Relaxed structures: I4/mmm Pt2Si(100) on R-3c InF3(01-12)

4 cells of Pt2Si(100) on 3 of InF3(01-12), with [001] along [01-1-1]; the film is strained by −3.2% and −3.5% in the plane and +4.3% along its normal. The learned potential PET-MAD placed the film on the substrate, for up to three pairs of terminations. DFT then relaxed up to 6 Å on each side of the interface, with the rest of the substrate held and the rest of the film rigid, and the same atoms of each slab alone.

The interface (90 F, 30 In, 48 Pt and 24 Si atoms), relaxed in r2SCAN+rVV10:
192
Lattice="0 5.7461 0 -15.2481 0 0 0 0 44.8" pbc="T T F"
F -13.598 5.462 6.992
F -8.516 5.462 6.992
F -3.433 5.462 6.992
F -11.699 3.515 8.164
F -6.616 3.515 8.164
F -1.533 3.515 8.164
F -10.982 0.676 8.253
F -5.899 0.676 8.253
F -0.817 0.676 8.253
In -12.705 5.303 8.716
In -7.622 5.303 8.716
In -2.54 5.303 8.716
In -10.197 2.406 8.964
In -5.114 2.406 8.964
In -0.031 2.406 8.964
F -13.542 1.412 9.371
F -8.46 1.412 9.371
F -3.377 1.412 9.371
F -14.325 4.131 9.443
F -9.242 4.131 9.443
F -4.16 4.131 9.443
F -11.999 5.039 10.684
F -6.916 5.039 10.684
F -1.833 5.039 10.684
F -11.055 2.148 10.808
F -5.972 2.148 10.808
F -0.889 2.148 10.808
F -14.376 0.093 12.042
F -9.293 0.093 12.042
F -4.21 0.093 12.042
F -13.595 2.967 12.046
F -8.513 2.967 12.046
F -3.43 2.967 12.046
In -10.165 1.875 12.647
In -5.083 1.875 12.647
In 0 1.875 12.647
In -12.707 4.748 12.647
In -7.624 4.748 12.647
In -2.541 4.748 12.647
F -11.839 0.795 13.247
F -6.756 0.795 13.247
F -1.673 0.795 13.247
F -11.033 3.668 13.247
F -5.951 3.668 13.247
F -0.868 3.668 13.247
F -14.443 1.563 14.539
F -9.36 1.563 14.539
F -4.277 1.563 14.539
F -13.512 4.436 14.539
F -8.43 4.436 14.539
F -3.347 4.436 14.539
F -11.839 2.33 15.832
F -6.756 2.33 15.832
F -1.673 2.33 15.832
F -11.033 5.204 15.832
F -5.951 5.204 15.832
F -0.868 5.204 15.832
In -10.165 1.25 16.432
In -5.083 1.25 16.432
In 0 1.25 16.432
In -12.707 4.123 16.432
In -7.624 4.123 16.432
In -2.541 4.123 16.432
F -13.575 0.17 17.031
F -8.492 0.17 17.031
F -3.409 0.17 17.031
F -14.38 3.043 17.031
F -9.297 3.043 17.031
F -4.215 3.043 17.031
F -10.971 0.938 18.324
F -5.888 0.938 18.324
F -0.805 0.938 18.324
F -11.901 3.811 18.324
F -6.819 3.811 18.324
F -1.736 3.811 18.324
F -13.575 1.705 19.616
F -8.492 1.705 19.616
F -3.409 1.705 19.616
F -14.38 4.579 19.616
F -9.297 4.579 19.616
F -4.215 4.579 19.616
In -5.089 0.635 20.207
In -0.005 0.623 20.162
In -12.703 3.494 20.159
In -7.615 3.483 20.184
In -10.136 0.605 20.315
In -2.581 3.491 20.303
F -5.848 2.513 20.67
F -6.767 5.276 20.726
F -0.894 2.378 20.787
F -11.841 5.262 20.783
F -11.134 2.344 20.906
F -1.59 5.238 20.897
F -4.276 0.151 22.045
F -14.353 0.414 22.032
F -8.468 3.149 22.032
F -13.687 3.223 21.974
F -9.581 0.284 22.331
F -3.218 3.123 22.27
F -6.712 1.118 22.665
F -11.125 3.929 23.424
F -0.983 3.87 23.449
F -1.72 1.077 23.641
F -6.034 3.868 23.553
F -11.892 0.934 23.673
In -12.79 2.754 23.728
In -5.335 0.04 23.835
In -7.638 2.56 23.842
In -0.046 5.67 23.77
F -4.438 1.789 24.433
In -2.645 2.87 24.368
F -13.69 4.528 24.431
In -10.209 5.575 24.431
F -8.4 4.394 24.512
F -14.381 1.655 24.565
F -9.391 1.814 24.619
F -3.685 4.782 24.623
F -6.808 1.007 25.11
F -12.037 2.921 25.719
F -0.793 5.066 25.707
Pt -2.542 2.648 27.159
Si -12.091 3.821 27.206
Si -8.327 4.08 27.249
Si -0.737 4.131 27.181
Pt -10.296 5.338 27.188
Si -4.515 3.882 27.279
Pt -10.045 2.425 27.398
Pt -6.48 2.6 27.409
Pt -6.354 5.366 27.404
Pt -2.796 5.548 27.389
Pt -14.197 2.56 27.477
Pt -13.89 5.367 27.486
Si -10.217 1.068 29.345
Si -6.422 1.089 29.327
Si -2.622 1.105 29.344
Si -14.048 1.085 29.396
Pt -12.113 2.532 29.355
Pt -4.49 2.543 29.399
Pt -0.776 2.549 29.449
Pt -8.348 5.37 29.404
Pt -0.733 5.377 29.354
Pt -8.313 2.546 29.478
Pt -12.068 5.364 29.464
Pt -4.526 5.371 29.477
Si -12.136 3.937 31.444
Si -0.708 3.966 31.44
Pt -14.041 2.492 31.457
Pt -10.245 2.473 31.475
Pt -6.404 2.484 31.474
Pt -2.623 2.502 31.489
Si -8.323 3.941 31.474
Si -4.518 3.963 31.472
Pt -14.053 5.412 31.457
Pt -10.218 5.4 31.491
Pt -6.436 5.42 31.473
Pt -2.598 5.43 31.475
Pt -12.14 2.545 33.532
Pt -8.328 2.545 33.532
Pt -4.516 2.545 33.532
Pt -0.704 2.545 33.532
Pt -12.139 5.356 33.532
Pt -8.327 5.356 33.532
Pt -4.515 5.356 33.532
Pt -0.703 5.356 33.532
Si -14.045 1.077 33.555
Si -10.233 1.077 33.555
Si -6.421 1.077 33.555
Si -2.609 1.077 33.555
Pt -14.047 2.494 35.562
Pt -10.235 2.494 35.562
Pt -6.423 2.494 35.562
Pt -2.611 2.494 35.562
Pt -14.047 5.407 35.564
Pt -10.235 5.407 35.564
Pt -6.423 5.407 35.564
Pt -2.611 5.407 35.564
Si -12.14 3.95 35.689
Si -8.328 3.95 35.689
Si -4.516 3.95 35.689
Si -0.704 3.95 35.689
Pt -12.143 2.491 37.622
Pt -8.331 2.491 37.622
Pt -4.518 2.491 37.622
Pt -0.706 2.491 37.622
Pt -12.143 5.401 37.627
Pt -8.331 5.401 37.627
Pt -4.519 5.401 37.627
Pt -0.707 5.401 37.627
Si -14.047 1.075 37.695
Si -10.235 1.075 37.695
Si -6.423 1.075 37.695
Si -2.611 1.075 37.695

The strained slab of I4/mmm Pt2Si(100) alone (48 Pt and 24 Si atoms), relaxed in r2SCAN+rVV10:
72
Lattice="0 5.7461 0 -15.2481 0 0 0 0 24" pbc="T T F"
Si -12.217 3.819 6.721
Si -8.405 3.819 6.721
Si -4.593 3.819 6.721
Si -0.781 3.819 6.721
Pt -14.123 2.421 6.864
Pt -10.311 2.421 6.864
Pt -6.499 2.421 6.864
Pt -2.687 2.421 6.864
Pt -14.123 5.216 6.864
Pt -10.311 5.216 6.864
Pt -6.499 5.216 6.864
Pt -2.687 5.216 6.864
Si -14.123 0.946 8.792
Si -10.311 0.946 8.792
Si -6.499 0.946 8.792
Si -2.687 0.946 8.792
Pt -12.217 2.404 8.907
Pt -8.405 2.404 8.907
Pt -4.593 2.404 8.907
Pt -0.781 2.404 8.907
Pt -12.217 5.234 8.907
Pt -8.405 5.234 8.907
Pt -4.593 5.234 8.906
Pt -0.781 5.234 8.906
Si -12.217 3.819 10.935
Si -8.405 3.819 10.935
Si -4.593 3.819 10.935
Si -0.781 3.819 10.935
Pt -14.123 2.354 10.953
Pt -10.311 2.354 10.953
Pt -6.499 2.354 10.953
Pt -2.687 2.354 10.953
Pt -14.123 5.284 10.953
Pt -10.311 5.284 10.953
Pt -6.499 5.284 10.953
Pt -2.687 5.284 10.953
Si -14.123 0.946 13.036
Si -10.31 0.946 13.036
Si -6.498 0.946 13.036
Si -2.687 0.946 13.036
Pt -12.217 2.414 13.013
Pt -8.405 2.414 13.013
Pt -4.593 2.414 13.013
Pt -0.781 2.414 13.013
Pt -12.217 5.224 13.013
Pt -8.405 5.224 13.013
Pt -4.593 5.224 13.013
Pt -0.781 5.224 13.013
Pt -14.125 2.363 15.042
Pt -10.313 2.363 15.042
Pt -6.501 2.363 15.042
Pt -2.689 2.363 15.042
Pt -14.125 5.276 15.045
Pt -10.313 5.276 15.045
Pt -6.501 5.276 15.045
Pt -2.689 5.276 15.045
Si -12.218 3.819 15.169
Si -8.406 3.819 15.169
Si -4.594 3.819 15.169
Si -0.782 3.819 15.169
Pt -12.22 2.36 17.103
Pt -8.408 2.36 17.103
Pt -4.596 2.36 17.103
Pt -0.784 2.36 17.103
Pt -12.22 5.269 17.107
Pt -8.409 5.269 17.107
Pt -4.596 5.269 17.107
Pt -0.784 5.269 17.107
Si -14.125 0.944 17.175
Si -10.313 0.944 17.175
Si -6.501 0.944 17.175
Si -2.689 0.944 17.175
